Relaxed structures from a DFT study of Si on S's site in free-standing monolayer 2H-WS2

They can include metastable forms and reference structures, such as a clean host or a free molecule. Learned potentials proposed many of the starting structures, and made any amorphous part.

A slab (S71SiW36, charge +1, net moment 3 μB), relaxed in HSE06:
108
Lattice="18.9535 0 0 -9.4768 16.4142 0 0 0 19" pbc="T T F"
S 0.001 1.824 7.858
S 3.175 1.825 7.858
S 6.324 1.824 7.881
S 9.477 1.824 7.883
S 12.631 1.824 7.879
S 15.781 1.824 7.857
S -1.587 4.572 7.857
S 1.587 4.572 7.857
S 4.744 4.562 7.881
S 7.9 4.56 7.882
S 11.055 4.56 7.881
S 14.21 4.563 7.88
S -3.162 7.3 7.879
S 0 7.298 7.881
S 3.163 7.3 7.879
S 6.32 7.296 7.881
S 9.477 7.295 7.882
S 12.634 7.296 7.881
S -4.739 10.031 7.883
S -1.58 10.032 7.88
S 1.58 10.032 7.879
S 4.739 10.03 7.882
S 7.898 10.029 7.881
S 11.057 10.029 7.881
S -6.315 12.761 7.88
S -3.158 12.766 7.881
S 0 12.767 7.882
S 3.158 12.766 7.879
S 6.316 12.761 7.878
S 9.477 12.761 7.88
S -7.89 15.489 7.858
S -4.737 15.501 7.884
S -1.579 15.502 7.881
S 1.578 15.502 7.88
S 4.736 15.501 7.881
S 7.891 15.489 7.857
W 3.149 0.006 9.429
W 6.321 0.002 9.44
W 9.477 -0.001 9.441
W 12.633 0.001 9.438
W 15.804 0.004 9.427
W 1.584 2.739 9.404
W 4.742 2.736 9.437
W 7.898 2.737 9.442
W 11.056 2.737 9.441
W 14.213 2.736 9.435
W 17.371 2.738 9.404
W -3.16 5.474 9.435
W 0.001 5.461 9.428
W 3.161 5.475 9.435
W 6.322 5.473 9.44
W 9.477 5.471 9.441
W 12.633 5.473 9.439
W -4.739 8.207 9.441
W -1.582 8.209 9.438
W 1.583 8.209 9.438
W 4.74 8.207 9.441
W 7.898 8.207 9.441
W 11.056 8.207 9.441
W -6.318 10.942 9.441
W -3.158 10.943 9.441
W 0 10.941 9.44
W 3.159 10.943 9.44
W 6.319 10.942 9.44
W 9.477 10.939 9.44
W -7.896 13.675 9.436
W -4.738 13.675 9.44
W -1.581 13.679 9.441
W 1.581 13.679 9.439
W 4.739 13.675 9.438
W 7.896 13.675 9.435
W 9.476 16.409 9.404
S 3.152 1.823 10.988
S 6.319 1.824 11
S 9.478 1.824 11
S 12.636 1.823 10.998
S 15.803 1.821 10.986
S -1.573 4.553 10.986
S 1.575 4.555 10.987
S 4.741 4.561 10.996
S 7.898 4.56 11.001
S 11.056 4.56 11
S 14.213 4.561 10.995
S -3.158 7.295 10.998
S 0 7.287 10.99
S 3.159 7.296 10.998
S 6.319 7.295 11
S 9.477 7.295 11
S 12.635 7.295 11
S -4.738 10.03 11
S -1.578 10.03 10.999
S 1.58 10.031 10.999
S 4.739 10.031 10.999
S 7.898 10.03 11
S 11.056 10.03 11
S -6.317 12.766 10.999
S -3.158 12.767 11
S 0.001 12.766 10.998
S 3.159 12.767 10.999
S 6.317 12.766 10.998
S 9.476 12.764 10.996
S -7.9 15.51 10.988
S -4.746 15.506 10.992
S -1.58 15.502 11
S 1.581 15.502 10.999
S 4.745 15.506 10.989
S 7.899 15.509 10.986
Si 0.003 1.824 11.143

A slab (S71SiW36, charge +1, net moment 1 μB), relaxed in HSE06:
108
Lattice="18.9535 0 0 -9.4768 16.4142 0 0 0 19" pbc="T T F"
S -0.015 1.814 7.929
S 3.167 1.828 7.897
S 6.32 1.825 7.921
S 9.474 1.824 7.926
S 12.635 1.824 7.928
S 15.798 1.819 7.937
S -1.591 4.6 7.872
S 1.59 4.568 7.891
S 4.736 4.557 7.929
S 7.892 4.558 7.924
S 11.05 4.555 7.919
S 14.203 4.559 7.912
S -3.164 7.309 7.903
S 0.005 7.305 7.911
S 3.162 7.298 7.919
S 6.315 7.29 7.922
S 9.469 7.289 7.916
S 12.629 7.296 7.906
S -4.736 10.032 7.903
S -1.573 10.041 7.904
S 1.588 10.037 7.917
S 4.738 10.028 7.924
S 7.891 10.026 7.918
S 11.054 10.023 7.906
S -6.308 12.756 7.903
S -3.147 12.768 7.905
S 0.008 12.772 7.919
S 3.166 12.773 7.928
S 6.317 12.765 7.927
S 9.471 12.755 7.911
S -7.867 15.473 7.877
S -4.728 15.503 7.913
S -1.571 15.508 7.919
S 1.588 15.506 7.93
S 4.741 15.504 7.938
S 7.891 15.505 7.935
W 1.571 2.741 9.426
W 6.324 0.002 9.476
W 9.48 0.001 9.484
W 12.64 0.006 9.493
W 4.735 2.726 9.481
W 7.894 2.736 9.485
W 11.053 2.736 9.484
W 14.21 2.745 9.483
W -1.572 2.826 9.469
W -3.167 5.483 9.46
W -0.02 5.462 9.456
W 3.149 5.474 9.48
W 6.315 5.47 9.484
W 9.473 5.469 9.479
W 12.63 5.479 9.471
W -1.582 8.221 9.462
W 1.585 8.213 9.474
W 4.737 8.204 9.483
W 7.895 8.204 9.478
W 11.052 8.204 9.469
W 14.211 8.211 9.462
W -3.155 10.945 9.464
W 0.003 10.944 9.473
W 3.162 10.945 9.483
W 6.316 10.939 9.482
W 9.48 10.933 9.47
W 12.638 10.936 9.462
W -4.728 13.67 9.464
W -1.576 13.681 9.474
W 1.582 13.68 9.485
W 4.745 13.679 9.492
W 7.903 13.668 9.482
W 11.061 13.663 9.46
W -9.403 16.372 9.473
W -6.335 16.397 9.459
W 6.311 16.408 9.499
S 3.123 1.81 11.013
S 6.315 1.818 11.043
S 9.474 1.825 11.044
S 12.635 1.834 11.047
S 15.807 1.848 11.033
S 1.55 4.543 11.015
S -1.588 4.61 11.044
S 4.73 4.555 11.039
S 7.895 4.561 11.042
S 11.056 4.564 11.036
S 14.209 4.576 11.03
S -3.162 7.309 11.018
S -0.005 7.293 11.016
S 3.152 7.297 11.04
S 6.318 7.293 11.042
S 9.477 7.295 11.035
S 12.635 7.302 11.027
S -4.737 10.031 11.022
S -1.58 10.035 11.028
S 1.578 10.032 11.036
S 4.738 10.028 11.042
S 7.901 10.027 11.035
S 11.062 10.026 11.027
S -6.308 12.756 11.019
S -3.156 12.764 11.028
S -0.002 12.765 11.036
S 3.16 12.766 11.046
S 6.326 12.76 11.046
S 9.487 12.751 11.03
S -7.86 15.466 11.046
S -4.742 15.498 11.02
S -1.579 15.5 11.038
S 1.58 15.503 11.046
S 7.92 15.494 11.037
Si -0.101 1.756 11.128
S 4.737 15.501 11.056

A slab (S71SiW36, charge +1, net moment 1 μB), relaxed in HSE06:
108
Lattice="18.9535 0 0 -9.4768 16.4142 0 0 0 19" pbc="T T F"
S 0.014 1.814 7.93
S 3.156 1.818 7.937
S 6.318 1.824 7.929
S 9.478 1.825 7.927
S 12.633 1.826 7.92
S 15.787 1.829 7.896
S -1.59 4.568 7.891
S 1.591 4.6 7.871
S 4.751 4.558 7.912
S 7.904 4.555 7.919
S 11.062 4.558 7.924
S 14.217 4.557 7.928
S -3.163 7.298 7.919
S -0.006 7.305 7.909
S 3.164 7.309 7.901
S 6.326 7.295 7.905
S 9.486 7.289 7.916
S 12.639 7.291 7.923
S -4.738 10.029 7.925
S -1.589 10.038 7.917
S 1.572 10.041 7.902
S 4.736 10.032 7.9
S 7.901 10.024 7.905
S 11.063 10.027 7.919
S -6.317 12.766 7.929
S -3.167 12.773 7.93
S -0.01 12.773 7.918
S 3.147 12.769 7.903
S 6.308 12.756 7.902
S 9.483 12.756 7.912
S -7.892 15.506 7.937
S -4.742 15.505 7.941
S -1.589 15.507 7.931
S 1.57 15.508 7.918
S 4.728 15.503 7.911
S 7.868 15.474 7.877
W -1.573 2.74 9.427
W 6.313 0.007 9.495
W 9.473 0.002 9.485
W 12.63 0.002 9.475
W 4.743 2.745 9.484
W 7.9 2.736 9.485
W 11.06 2.736 9.485
W 14.218 2.727 9.481
W 1.573 2.826 9.468
W -3.149 5.474 9.479
W 0.02 5.462 9.454
W 3.167 5.483 9.458
W 6.324 5.479 9.47
W 9.48 5.47 9.479
W 12.639 5.47 9.484
W -4.737 8.204 9.484
W -1.584 8.213 9.473
W 1.582 8.221 9.46
W 4.743 8.212 9.46
W 7.901 8.205 9.468
W 11.059 8.204 9.479
W -6.316 10.939 9.484
W -3.162 10.946 9.484
W -0.003 10.945 9.472
W 3.155 10.945 9.462
W 6.316 10.936 9.46
W 9.474 10.934 9.47
W -4.746 13.679 9.495
W -1.583 13.681 9.486
W 1.576 13.681 9.473
W 4.728 13.671 9.462
W 7.892 13.664 9.459
W 11.05 13.668 9.484
W -6.312 16.409 9.501
W 6.335 16.398 9.458
W 9.402 16.373 9.474
S 3.147 1.849 11.035
S 6.318 1.835 11.049
S 9.48 1.825 11.045
S 12.639 1.818 11.042
S 15.829 1.81 11.013
S -1.55 4.543 11.015
S 1.589 4.61 11.043
S 4.745 4.577 11.03
S 7.898 4.565 11.037
S 11.059 4.561 11.043
S 14.223 4.555 11.038
S -3.152 7.297 11.04
S 0.005 7.293 11.015
S 3.162 7.31 11.016
S 6.319 7.303 11.026
S 9.477 7.295 11.035
S 12.636 7.293 11.042
S -4.738 10.028 11.044
S -1.577 10.032 11.036
S 1.58 10.035 11.026
S 4.737 10.032 11.02
S 7.891 10.026 11.026
S 11.052 10.027 11.036
S -6.326 12.76 11.048
S -3.159 12.766 11.047
S 0.003 12.765 11.036
S 3.156 12.764 11.026
S 6.308 12.756 11.017
S 9.465 12.751 11.03
S -7.921 15.494 11.039
S -1.58 15.503 11.048
S 1.58 15.5 11.037
S 4.742 15.498 11.019
S 7.859 15.466 11.045
Si 0.106 1.757 11.129
S -4.738 15.502 11.058

A slab (S71SiW36, net moment 2 μB), relaxed in HSE06:
108
Lattice="18.9535 0 0 -9.4768 16.4142 0 0 0 19" pbc="T T F"
S 0.008 1.819 7.928
S 3.167 1.816 7.916
S 6.32 1.822 7.919
S 9.477 1.823 7.918
S 12.633 1.823 7.913
S 15.784 1.819 7.89
S -1.58 4.57 7.892
S 1.585 4.595 7.885
S 4.746 4.559 7.91
S 7.902 4.557 7.914
S 11.06 4.558 7.916
S 14.219 4.557 7.917
S -3.16 7.297 7.913
S -0.002 7.305 7.909
S 3.163 7.307 7.904
S 6.322 7.295 7.908
S 9.482 7.292 7.913
S 12.639 7.293 7.916
S -4.738 10.031 7.918
S -1.584 10.035 7.914
S 1.576 10.037 7.906
S 4.737 10.032 7.905
S 7.9 10.027 7.907
S 11.061 10.028 7.914
S -6.316 12.766 7.919
S -3.163 12.77 7.921
S -0.006 12.77 7.914
S 3.151 12.766 7.906
S 6.31 12.757 7.903
S 9.48 12.761 7.91
S -7.887 15.5 7.916
S -4.742 15.504 7.928
S -1.584 15.504 7.921
S 1.573 15.504 7.913
S 4.729 15.499 7.908
S 7.87 15.479 7.884
W 17.362 2.741 9.434
W 3.157 0.002 9.483
W 6.317 0.002 9.482
W 9.475 0 9.476
W 12.631 0 9.469
W 4.743 2.74 9.473
W 7.899 2.736 9.476
W 11.059 2.734 9.475
W 14.218 2.728 9.469
W 1.592 2.789 9.46
W -3.151 5.472 9.469
W 0.018 5.473 9.459
W 3.164 5.484 9.46
W 6.322 5.474 9.469
W 9.48 5.47 9.473
W 12.639 5.469 9.474
W -4.736 8.205 9.475
W -1.582 8.211 9.47
W 1.582 8.215 9.464
W 4.742 8.211 9.464
W 7.9 8.206 9.467
W 11.059 8.205 9.473
W -6.317 10.942 9.476
W -3.16 10.944 9.476
W -0.002 10.945 9.47
W 3.157 10.944 9.465
W 6.316 10.938 9.464
W 9.476 10.938 9.468
W -4.741 13.679 9.482
W -1.582 13.68 9.478
W 1.577 13.679 9.47
W 4.732 13.672 9.463
W 7.889 13.668 9.46
W 11.055 13.673 9.473
W 6.325 16.398 9.458
W 9.435 16.378 9.46
S 3.153 1.839 11.032
S 6.317 1.829 11.037
S 9.479 1.824 11.034
S 12.64 1.82 11.031
S 15.817 1.811 11.014
S -1.557 4.545 11.014
S 1.586 4.589 11.033
S 4.741 4.568 11.025
S 7.899 4.562 11.03
S 11.06 4.559 11.032
S 14.223 4.555 11.027
S -3.154 7.293 11.031
S 0.004 7.297 11.02
S 3.162 7.304 11.021
S 6.319 7.298 11.025
S 9.478 7.295 11.029
S 12.638 7.292 11.032
S -4.738 10.029 11.034
S -1.578 10.032 11.031
S 1.58 10.033 11.026
S 4.737 10.032 11.023
S 7.895 10.029 11.025
S 11.054 10.028 11.03
S -6.322 12.765 11.037
S -3.159 12.766 11.037
S 0.001 12.766 11.031
S 3.157 12.765 11.025
S 6.311 12.76 11.021
S 9.47 12.76 11.025
S -7.914 15.501 11.031
S -4.741 15.504 11.04
S -1.58 15.503 11.037
S 1.58 15.5 11.03
S 4.739 15.498 11.019
S 7.874 15.482 11.033
Si 0.079 1.78 11.116

A slab (S71SiW36), relaxed in HSE06:
108
Lattice="18.9535 0 0 -9.4768 16.4142 0 0 0 19" pbc="T T F"
S 3.199 1.808 7.933
S 6.333 1.819 7.933
S 9.476 1.821 7.931
S 12.619 1.819 7.928
S 15.756 1.809 7.927
S -1.586 4.601 7.927
S 1.587 4.6 7.929
S 4.744 4.561 7.939
S 7.9 4.559 7.929
S 11.053 4.56 7.927
S 14.21 4.563 7.934
S -3.163 7.312 7.928
S 0 7.302 7.941
S 3.164 7.311 7.929
S 6.32 7.297 7.928
S 9.477 7.295 7.928
S 12.634 7.298 7.927
S -4.736 10.033 7.931
S -1.579 10.036 7.931
S 1.578 10.035 7.93
S 4.736 10.032 7.929
S 7.897 10.029 7.928
S 11.058 10.029 7.929
S -6.306 12.756 7.933
S -3.156 12.766 7.934
S -0.001 12.767 7.932
S 3.155 12.765 7.93
S 6.307 12.755 7.929
S 9.478 12.761 7.939
S -7.864 15.475 7.933
S -4.732 15.499 7.947
S -1.578 15.499 7.934
S 1.575 15.499 7.93
S 4.733 15.498 7.941
S 7.866 15.475 7.93
S 0.001 1.823 8.073
W 6.33 -0.002 9.497
W 12.624 -0.002 9.492
W 4.767 2.729 9.495
W 7.904 2.736 9.491
W 11.05 2.736 9.488
W 14.187 2.729 9.489
W 1.697 2.803 9.505
W 17.257 2.803 9.501
W -3.167 5.499 9.489
W 0 5.484 9.503
W 3.168 5.499 9.492
W 6.326 5.476 9.489
W 9.477 5.472 9.486
W 12.628 5.476 9.486
W -4.742 8.213 9.489
W -1.584 8.218 9.492
W 1.584 8.218 9.492
W 4.742 8.213 9.489
W 7.898 8.207 9.486
W 11.056 8.207 9.486
W -6.315 10.937 9.492
W -3.156 10.944 9.492
W 0 10.945 9.49
W 3.157 10.944 9.489
W 6.315 10.937 9.489
W 9.477 10.934 9.489
W -7.877 13.657 9.495
W -4.731 13.669 9.498
W -1.577 13.677 9.493
W 1.578 13.677 9.49
W 4.731 13.669 9.492
W 7.878 13.657 9.492
W 9.477 16.279 9.505
W -6.306 16.408 9.509
W 0 16.411 9.491
W 6.307 16.407 9.503
Si -0.001 1.825 10.837
S 9.478 1.823 11.049
S 4.752 4.568 11.047
S 7.903 4.562 11.047
S 11.053 4.562 11.045
S 14.202 4.567 11.043
S 6.322 7.298 11.047
S 9.477 7.295 11.044
S 12.632 7.297 11.046
S -4.737 10.03 11.05
S 4.737 10.032 11.048
S 7.897 10.025 11.047
S 11.056 10.025 11.048
S 0.001 12.766 11.05
S 9.476 12.75 11.047
S 3.209 1.821 11.073
S 6.339 1.822 11.057
S 12.616 1.821 11.052
S 15.744 1.82 11.067
S -1.602 4.605 11.067
S 1.601 4.606 11.07
S -3.167 7.313 11.052
S 0 7.313 11.05
S 3.167 7.315 11.053
S -1.578 10.037 11.052
S 1.58 10.037 11.051
S -6.306 12.749 11.058
S 6.305 12.75 11.053
S -3.152 12.763 11.055
S 3.153 12.763 11.05
S -7.87 15.461 11.073
S -4.722 15.493 11.057
S -1.572 15.498 11.054
S 1.575 15.498 11.051
S 4.723 15.493 11.05
S 7.867 15.46 11.07

A slab (S71SiW36, net moment 2 μB), relaxed in HSE06:
108
Lattice="18.9535 0 0 -9.4768 16.4142 0 0 0 19" pbc="T T F"
S 0 1.824 7.7
S 3.167 1.827 7.744
S 15.787 1.827 7.742
S -1.586 4.565 7.743
S 1.586 4.565 7.744
S -7.896 15.494 7.744
S 7.897 15.494 7.743
S 6.32 1.825 7.785
S 9.476 1.825 7.792
S 12.633 1.825 7.783
S 4.742 4.561 7.783
S 7.898 4.56 7.794
S 11.055 4.56 7.793
S 14.211 4.562 7.781
S -3.162 7.297 7.783
S 0 7.299 7.777
S 3.162 7.297 7.784
S 6.319 7.296 7.793
S 9.477 7.295 7.797
S 12.634 7.296 7.793
S -4.74 10.03 7.792
S -1.58 10.032 7.788
S 1.58 10.032 7.787
S 4.74 10.03 7.792
S 7.897 10.029 7.793
S 11.056 10.03 7.793
S -6.318 12.763 7.784
S -3.158 12.765 7.788
S 0 12.767 7.79
S 3.158 12.765 7.787
S 6.318 12.763 7.783
S 9.477 12.762 7.782
S -4.735 15.5 7.779
S -1.578 15.502 7.788
S 1.578 15.502 7.787
S 4.735 15.5 7.777
W 0.001 0.035 9.27
W 3.141 0.01 9.313
W 6.315 0.002 9.341
W 9.477 0 9.348
W 12.639 0.002 9.339
W 15.812 0.01 9.311
W -1.549 2.718 9.27
W 1.549 2.718 9.271
W 4.728 2.734 9.332
W 7.894 2.735 9.35
W 11.059 2.735 9.348
W 14.225 2.734 9.33
W -3.153 5.464 9.33
W 0 5.451 9.311
W 3.152 5.463 9.331
W 6.316 5.47 9.349
W 12.638 5.47 9.347
W -4.737 8.205 9.348
W -1.58 8.203 9.34
W 1.58 8.203 9.34
W 4.737 8.205 9.349
W -6.319 10.945 9.349
W -3.159 10.943 9.348
W 0 10.941 9.346
W 3.159 10.943 9.348
W 6.319 10.946 9.349
W 9.477 10.945 9.348
W -7.901 13.688 9.332
W -4.742 13.68 9.341
W -1.581 13.679 9.347
W 1.581 13.679 9.346
W 4.742 13.68 9.339
W 7.901 13.688 9.331
W 9.477 5.47 9.353
W 7.897 8.207 9.353
W 11.057 8.207 9.353
S 3.107 1.824 10.868
S 6.303 1.823 10.9
S 9.477 1.823 10.906
S 12.651 1.823 10.898
S 15.846 1.824 10.866
S -1.555 4.515 10.867
S 1.554 4.515 10.868
S 4.726 4.553 10.895
S 7.893 4.557 10.909
S 11.061 4.557 10.908
S 14.228 4.552 10.894
S -3.151 7.282 10.898
S 0 7.271 10.885
S 3.151 7.282 10.899
S 6.314 7.293 10.909
S 9.477 7.295 10.911
S 12.64 7.292 10.908
S -4.738 10.031 10.906
S -1.578 10.025 10.903
S 1.579 10.025 10.903
S 4.738 10.031 10.906
S 7.897 10.036 10.909
S 11.056 10.035 10.909
S -6.325 12.78 10.899
S -3.163 12.77 10.903
S 0 12.766 10.904
S 3.164 12.77 10.902
S 6.325 12.78 10.898
S 9.477 12.781 10.895
S -7.924 15.547 10.868
S -4.759 15.514 10.886
S -1.585 15.504 10.903
S 1.585 15.504 10.902
S 4.759 15.514 10.884
S 7.924 15.547 10.867
Si 0.002 1.823 11.3

A slab (S71SiW36), relaxed in HSE06:
108
Lattice="18.9535 0 0 -9.4768 16.4142 0 0 0 19" pbc="T T F"
S 0.008 1.819 7.928
S 3.168 1.815 7.916
S 6.321 1.822 7.921
S 9.477 1.823 7.922
S 12.632 1.823 7.917
S 15.782 1.817 7.892
S -1.58 4.573 7.893
S 1.585 4.595 7.888
S 4.746 4.56 7.912
S 7.902 4.557 7.917
S 11.06 4.558 7.919
S 14.218 4.558 7.92
S -3.16 7.298 7.917
S -0.002 7.306 7.913
S 3.163 7.307 7.908
S 6.322 7.296 7.911
S 9.482 7.293 7.917
S 12.639 7.293 7.92
S -4.738 10.031 7.923
S -1.583 10.036 7.919
S 1.576 10.038 7.912
S 4.736 10.032 7.911
S 7.899 10.027 7.912
S 11.06 10.028 7.918
S -6.315 12.765 7.922
S -3.162 12.769 7.925
S -0.006 12.77 7.92
S 3.151 12.766 7.912
S 6.309 12.757 7.908
S 9.48 12.761 7.914
S -7.887 15.499 7.918
S -4.741 15.503 7.929
S -1.583 15.503 7.924
S 1.573 15.503 7.919
S 4.728 15.498 7.913
S 7.869 15.48 7.888
W 17.358 2.742 9.433
W 3.158 0.001 9.484
W 6.317 0.002 9.484
W 9.475 0 9.481
W 12.631 0 9.475
W 4.744 2.739 9.474
W 7.899 2.736 9.479
W 11.058 2.734 9.479
W 14.217 2.728 9.472
W 1.591 2.785 9.463
W -3.151 5.473 9.472
W 0.02 5.474 9.462
W 3.165 5.483 9.463
W 6.322 5.474 9.471
W 9.48 5.47 9.476
W 12.639 5.47 9.477
W -4.736 8.206 9.48
W -1.582 8.211 9.475
W 1.582 8.216 9.469
W 4.742 8.21 9.469
W 7.9 8.206 9.471
W 11.059 8.205 9.477
W -6.317 10.942 9.48
W -3.16 10.944 9.481
W -0.001 10.945 9.476
W 3.157 10.944 9.471
W 6.316 10.939 9.469
W 9.476 10.938 9.472
W -4.74 13.679 9.484
W -1.582 13.68 9.482
W 1.577 13.678 9.476
W 4.732 13.672 9.469
W 7.89 13.668 9.464
W 11.056 13.672 9.475
W 6.326 16.396 9.462
W 9.437 16.381 9.464
S 3.156 1.837 11.033
S 6.318 1.828 11.039
S 9.478 1.825 11.038
S 12.64 1.821 11.035
S 15.818 1.812 11.016
S -1.558 4.544 11.015
S 1.587 4.588 11.036
S 4.742 4.567 11.027
S 7.899 4.562 11.033
S 11.059 4.559 11.036
S 14.223 4.555 11.03
S -3.154 7.293 11.035
S 0.004 7.296 11.024
S 3.162 7.303 11.025
S 6.319 7.297 11.029
S 9.478 7.295 11.033
S 12.638 7.293 11.036
S -4.738 10.029 11.039
S -1.578 10.032 11.036
S 1.58 10.033 11.032
S 4.738 10.031 11.028
S 7.896 10.028 11.029
S 11.054 10.029 11.034
S -6.322 12.765 11.04
S -3.16 12.767 11.042
S 0 12.766 11.037
S 3.157 12.765 11.032
S 6.312 12.76 11.026
S 9.471 12.76 11.028
S -7.911 15.501 11.033
S -4.741 15.504 11.042
S -1.58 15.503 11.041
S 1.579 15.501 11.036
S 4.739 15.499 11.024
S 7.876 15.483 11.037
Si 0.076 1.784 11.112

A slab (S71SiW36, charge +2, net moment 2 μB), relaxed in HSE06:
108
Lattice="18.9535 0 0 -9.4768 16.4142 0 0 0 19" pbc="T T F"
S -0.001 1.822 7.848
S 3.172 1.829 7.849
S 15.785 1.824 7.849
S -1.588 4.572 7.849
S 1.591 4.567 7.849
S -7.89 15.487 7.849
S 7.892 15.493 7.849
S 6.325 1.823 7.872
S 9.475 1.823 7.874
S 12.632 1.827 7.872
S 4.741 4.56 7.872
S 7.899 4.563 7.873
S 11.058 4.558 7.872
S 14.208 4.56 7.872
S -3.158 7.298 7.87
S -0.002 7.294 7.873
S 3.162 7.301 7.872
S 6.323 7.294 7.873
S 9.474 7.293 7.874
S 12.635 7.299 7.873
S -4.741 10.029 7.874
S -1.579 10.035 7.872
S 1.584 10.03 7.871
S 4.737 10.029 7.874
S 7.897 10.032 7.872
S 11.06 10.027 7.873
S -6.315 12.765 7.87
S -3.155 12.764 7.872
S -0.002 12.765 7.874
S 3.159 12.769 7.872
S 6.319 12.76 7.871
S 9.474 12.759 7.872
S -4.74 15.501 7.873
S -1.578 15.506 7.871
S 1.582 15.5 7.872
S 4.735 15.5 7.875
W 3.148 0.012 9.42
W 6.317 -0.001 9.431
W 12.633 0.007 9.432
W 15.804 0.005 9.421
W -1.58 2.741 9.397
W 1.578 2.734 9.397
W 4.743 2.735 9.429
W 7.899 2.742 9.434
W 11.052 2.734 9.434
W 14.218 2.733 9.429
W 0.005 5.456 9.42
W 3.161 5.475 9.429
W 6.317 5.47 9.432
W 9.482 5.468 9.434
W 12.632 5.478 9.432
W 15.79 5.472 9.428
W -4.734 8.204 9.433
W -1.582 8.212 9.431
W 1.578 8.206 9.431
W 4.745 8.204 9.434
W 7.898 8.212 9.434
W 11.051 8.204 9.433
W -6.318 10.948 9.433
W -3.163 10.94 9.433
W 0.006 10.938 9.432
W 3.159 10.948 9.433
W 6.315 10.939 9.434
W 9.481 10.936 9.432
W -4.735 13.673 9.431
W -1.58 13.685 9.432
W 1.577 13.676 9.433
W 4.743 13.672 9.432
W 7.897 13.681 9.429
W 11.055 13.673 9.428
W -9.472 16.409 9.397
W 0.005 16.411 9.433
S 3.151 1.824 10.981
S 6.321 1.822 10.991
S 9.475 1.822 10.993
S 12.636 1.826 10.993
S 15.807 1.821 10.981
S -1.573 4.556 10.979
S 1.576 4.552 10.981
S 4.738 4.559 10.991
S 7.898 4.563 10.994
S 11.059 4.558 10.994
S 14.211 4.56 10.989
S -3.155 7.294 10.992
S -0.002 7.283 10.983
S 3.159 7.298 10.991
S 6.322 7.293 10.994
S 9.474 7.293 10.994
S 12.636 7.299 10.993
S -4.741 10.029 10.993
S -1.578 10.033 10.992
S 1.582 10.028 10.993
S 4.736 10.029 10.993
S 7.898 10.033 10.994
S 11.059 10.028 10.993
S -6.317 12.77 10.992
S -3.156 12.766 10.992
S -0.003 12.765 10.991
S 3.16 12.77 10.993
S 6.321 12.765 10.992
S 9.475 12.762 10.989
S -7.897 15.508 10.98
S -4.749 15.506 10.983
S -1.58 15.505 10.993
S 1.583 15.5 10.993
S 4.744 15.505 10.983
S 7.901 15.513 10.981
Si -0.002 1.82 11.152

A slab (S71SiW36, charge -1, net moment 1 μB), relaxed in r2SCAN+rVV10:
108
Lattice="19.0199 0 0 -9.5099 16.4717 0 0 0 19" pbc="T T F"
S 3.191 1.813 7.918
S 6.348 1.825 7.93
S 9.511 1.827 7.934
S 12.673 1.825 7.93
S 15.83 1.813 7.918
S -1.58 4.601 7.918
S 1.581 4.601 7.918
S 4.755 4.575 7.928
S 7.926 4.574 7.931
S 11.095 4.574 7.931
S 14.265 4.575 7.928
S -3.169 7.329 7.93
S 0.001 7.332 7.931
S 3.17 7.329 7.93
S 6.339 7.322 7.931
S 9.51 7.32 7.932
S 12.681 7.322 7.931
S -4.752 10.067 7.934
S -1.583 10.07 7.935
S 1.585 10.071 7.935
S 4.753 10.067 7.934
S 7.924 10.066 7.931
S 11.097 10.066 7.931
S -6.332 12.807 7.93
S -3.165 12.809 7.935
S 0.001 12.811 7.937
S 3.166 12.809 7.935
S 6.333 12.807 7.93
S 9.511 12.811 7.928
S -7.9 15.547 7.918
S 7.9 15.547 7.918
S -4.745 15.551 7.931
S -1.581 15.553 7.935
S 1.582 15.553 7.935
S 4.746 15.551 7.931
S 0.001 1.83 7.956
W 4.762 2.739 9.486
W 7.927 2.743 9.495
W 11.094 2.743 9.495
W 14.259 2.74 9.486
W 1.618 2.764 9.479
W 17.403 2.764 9.479
W -3.168 5.498 9.486
W 0 5.502 9.49
W 3.168 5.498 9.486
W 6.34 5.49 9.491
W 9.51 5.489 9.493
W 12.68 5.49 9.491
W -4.754 8.237 9.495
W -1.585 8.242 9.495
W 1.586 8.242 9.495
W 4.754 8.238 9.495
W 7.925 8.236 9.493
W 11.096 8.236 9.493
W -6.337 10.981 9.495
W -3.168 10.982 9.498
W 0.001 10.983 9.499
W 3.169 10.982 9.499
W 6.338 10.981 9.495
W 9.51 10.981 9.491
W -7.916 13.724 9.486
W -4.749 13.723 9.495
W -1.583 13.725 9.5
W 1.584 13.725 9.5
W 4.75 13.723 9.496
W 7.918 13.724 9.486
W 9.51 16.434 9.48
W -6.329 16.465 9.49
W -3.164 16.468 9.495
W 0.001 16.469 9.498
W 3.165 16.468 9.496
W 6.33 16.466 9.49
S 4.752 4.573 11.048
S 14.268 4.574 11.048
S 9.511 12.815 11.048
Si 0.001 1.83 11.082
S 3.172 1.827 11.052
S 6.34 1.829 11.056
S 9.511 1.83 11.059
S 12.681 1.829 11.056
S 15.85 1.828 11.052
S -1.583 4.577 11.052
S 1.583 4.578 11.052
S 7.924 4.575 11.055
S 11.096 4.575 11.055
S -3.169 7.321 11.056
S 0 7.326 11.056
S 3.17 7.321 11.056
S 6.34 7.319 11.055
S 9.51 7.32 11.055
S 12.681 7.319 11.055
S -4.754 10.066 11.058
S -1.584 10.067 11.061
S 1.586 10.067 11.062
S 4.756 10.066 11.059
S 7.926 10.067 11.055
S 11.095 10.067 11.055
S -6.338 12.811 11.056
S -3.168 12.81 11.062
S 0.001 12.811 11.063
S 3.169 12.81 11.062
S 6.34 12.811 11.056
S -7.921 15.557 11.051
S -4.75 15.554 11.056
S -1.583 15.555 11.062
S 1.584 15.555 11.062
S 4.751 15.554 11.057
S 7.923 15.557 11.052
